Relaxed structures: P63/mmc BaAgP(10-12) on Pnma GeSe(100)

1 cell of BaAgP(10-12) on 3 of GeSe(100), with [1-210] along [001]; the film is strained by +1.9% and −3.6% in the plane and +0.8% along its normal. The learned potential PET-MAD placed the film on the substrate, for up to three pairs of terminations. DFT then relaxed up to 6 Å on each side of the interface, with the rest of the substrate held and the rest of the film rigid, and the same atoms of each slab alone.

The interface (16 Ag, 16 Ba, 30 Ge, 16 P and 30 Se atoms), relaxed in r2SCAN+rVV10:
108
Lattice="0 4.5711 0 -11.3563 0 0 0 0 64" pbc="T T F"
Ge -8.523 2.819 7.728
Ge -4.737 2.819 7.728
Ge -0.952 2.819 7.728
Se -10.413 4.536 7.939
Se -6.628 4.536 7.939
Se -2.842 4.536 7.939
Se -8.519 2.262 10.2
Se -4.734 2.262 10.2
Se -0.948 2.262 10.2
Ge -10.412 0.552 10.416
Ge -6.627 0.552 10.416
Ge -2.841 0.552 10.416
Ge -8.517 4.04 13.244
Ge -4.732 4.04 13.244
Ge -0.946 4.04 13.244
Se -10.41 2.337 13.512
Se -6.625 2.337 13.512
Se -2.839 2.337 13.512
Se -8.517 0.052 15.74
Se -4.732 0.052 15.74
Se -0.946 0.052 15.74
Ge -10.41 1.754 16.008
Ge -6.625 1.754 16.008
Ge -2.839 1.754 16.008
Ge -8.517 2.817 18.696
Ge -4.732 2.817 18.696
Ge -0.946 2.817 18.696
Se -10.41 4.519 18.964
Se -6.625 4.519 18.964
Se -2.839 4.519 18.964
Se -8.517 2.234 21.192
Se -4.732 2.234 21.192
Se -0.946 2.234 21.192
Ge -10.41 0.531 21.46
Ge -6.625 0.531 21.46
Ge -2.839 0.531 21.46
Ge -8.517 4.04 24.148
Ge -4.732 4.04 24.148
Ge -0.946 4.04 24.148
Se -10.41 2.337 24.416
Se -6.625 2.337 24.416
Se -2.839 2.337 24.416
Se -8.517 0.052 26.644
Se -4.732 0.052 26.644
Se -0.946 0.052 26.644
Ge -10.41 1.754 26.912
Ge -6.625 1.754 26.912
Ge -2.839 1.754 26.912
Ge -4.887 2.962 29.58
Ge -0.965 3.02 29.666
Se -6.7 0.054 29.837
Se -2.903 0.103 29.884
Se -10.402 0.128 29.987
Ge -8.484 2.928 30.012
Se -4.787 2.379 32.15
Se -1.055 2.383 32.192
Ge -2.925 0.628 32.309
Ge -10.528 0.696 32.423
Se -8.609 2.454 32.668
Ge -6.437 0.549 32.903
Ag -0.317 2.775 34.991
Ba -3.415 2.872 35.106
P -5.713 0.535 35.191
Ba -9.03 0.406 35.367
P -0.837 0.494 35.916
Ag -6.635 2.802 35.924
Ag -2.663 0.532 37.731
P -8.341 2.777 37.822
Ba -0.221 2.79 38.327
Ba -5.884 0.516 38.378
P -3.452 2.811 38.744
Ag -9.156 0.5 38.772
P -10.764 0.512 40.76
Ag -5.087 2.798 40.757
Ba -2.659 0.511 41.247
Ba -8.339 2.797 41.247
P -5.912 0.513 41.733
Ag -0.233 2.798 41.738
Ag -7.553 0.512 43.702
P -1.874 2.798 43.704
Ba -10.804 0.511 44.191
Ba -5.125 2.797 44.192
Ag -2.699 0.512 44.682
P -8.378 2.799 44.677
P -4.339 0.512 46.648
Ag -10.018 2.798 46.646
Ba -7.591 0.511 47.136
Ba -1.914 2.797 47.136
P -10.844 0.513 47.622
Ag -5.165 2.798 47.627
Ag -1.128 0.512 49.59
P -6.805 2.798 49.592
Ba -4.379 0.511 50.08
Ba -10.056 2.797 50.08
Ag -7.63 0.512 50.571
P -1.953 2.799 50.566
Ag -3.567 2.796 52.538
P -9.299 0.514 52.569
Ba -1.133 0.508 52.924
Ba -6.851 2.796 52.985
P -4.337 0.515 53.566
Ag -10.042 2.797 53.654
Ag -6.151 0.515 55.468
P -0.509 2.808 55.537
Ba -3.825 2.799 55.891
Ag -1.101 0.526 56.122
P -7.066 2.803 56.167
Ba -9.228 0.51 56.252

The strained slab of P63/mmc BaAgP(10-12) alone (16 Ag, 16 Ba and 16 P atoms), relaxed in r2SCAN+rVV10:
48
Lattice="0 4.5711 0 -11.3563 0 0 0 0 34.56" pbc="T T F"
Ba -3.598 2.834 6.695
P -5.735 0.549 6.775
Ag -0.379 2.837 6.759
Ba -8.977 0.55 7.056
P -0.899 0.551 7.4
Ag -6.663 2.835 7.487
Ag -2.724 0.549 9.28
P -8.438 2.834 9.396
Ba -5.93 0.548 9.946
Ba -0.288 2.834 9.997
Ag -9.211 0.548 10.393
P -3.474 2.834 10.359
P -10.827 0.549 12.367
Ag -5.15 2.834 12.365
Ba -2.722 0.548 12.855
Ba -8.401 2.834 12.855
P -5.975 0.55 13.341
Ag -0.296 2.835 13.346
Ag -7.615 0.549 15.309
P -1.936 2.834 15.312
Ba -10.867 0.548 15.799
Ba -5.187 2.833 15.799
Ag -2.761 0.549 16.29
P -8.44 2.835 16.285
P -4.402 0.549 18.256
Ag -10.081 2.834 18.254
Ba -7.653 0.548 18.744
Ba -1.976 2.834 18.743
P -10.906 0.55 19.23
Ag -5.227 2.835 19.235
Ag -1.19 0.549 21.198
P -6.867 2.834 21.2
Ba -4.442 0.548 21.688
Ba -10.119 2.833 21.688
Ag -7.693 0.549 22.179
P -2.015 2.835 22.174
Ag -3.629 2.833 24.146
P -9.361 0.551 24.176
Ba -1.195 0.545 24.532
Ba -6.914 2.833 24.593
P -4.4 0.551 25.174
Ag -10.105 2.833 25.261
Ag -6.213 0.551 27.076
P -0.571 2.845 27.145
Ba -3.887 2.836 27.499
Ag -1.164 0.563 27.73
P -7.128 2.84 27.775
Ba -9.291 0.547 27.86
